Crystal record: TaPd2Cu (Fmmm)

This crystal was modelled from VPd2Cu (I4/mmm; itself a constructed crystal) by replacing V by Ta.

VASP relaxed the cell in r2SCAN, with PBE PAW potentials (Cu, Pd, Ta_pv), a 500 eV cutoff, Gaussian smearing of 0.1 eV. A copy was also relaxed with the machine-learned potential MACE-MPA-0.

Computing times, on virtual CPUs of a shared Intel Xeon server
Method | k-points | One run
r2SCAN (VASP) | 9×9×8 | 2.1 min on 16 CPUs
MACE-MPA-0 | n/a | under 1 s on 1 CPU
One run is the wall time to compute the 8-atom cell from scratch, at fixed geometry with those k-points, plus any analysis of its bands, orbitals and charges, which differs between methods.

To within 0.02 Å, the relaxed crystal has the higher symmetry I4/mmm. In a test of crystals so near a higher symmetry, about one in twenty had stopped over 1 meV per atom short of its minimum. The density of states is a broadened average over interpolated bands, and can be 20% or more from the value at the Fermi level itself.

Method | Formation energy (eV/atom) | Volume per atom (Å³) | Bulk modulus (GPa) | Density of states within 0.4 eV of E_F (states/eV per atom)
r2SCAN | −0.317 | 14.57 | n/a | 0.52
MACE-MPA-0 | −0.334 | 14.87 | 196 | n/a

It has no band gap in r2SCAN, and the states at the Fermi level are mainly Ta d and Pd d.

At 0 K, MACE-MPA-0 finds no imaginary vibration in a supercell of 64 atoms.

Orthorhombic, Fmmm (No. 69), with a = 5.477 Å, b = 5.479 Å, c = 7.767 Å
Ta 4a (0, 0, 0)
Cu 4b (0, 0, 1/2)
Pd 8f (1/4, 1/4, 1/4)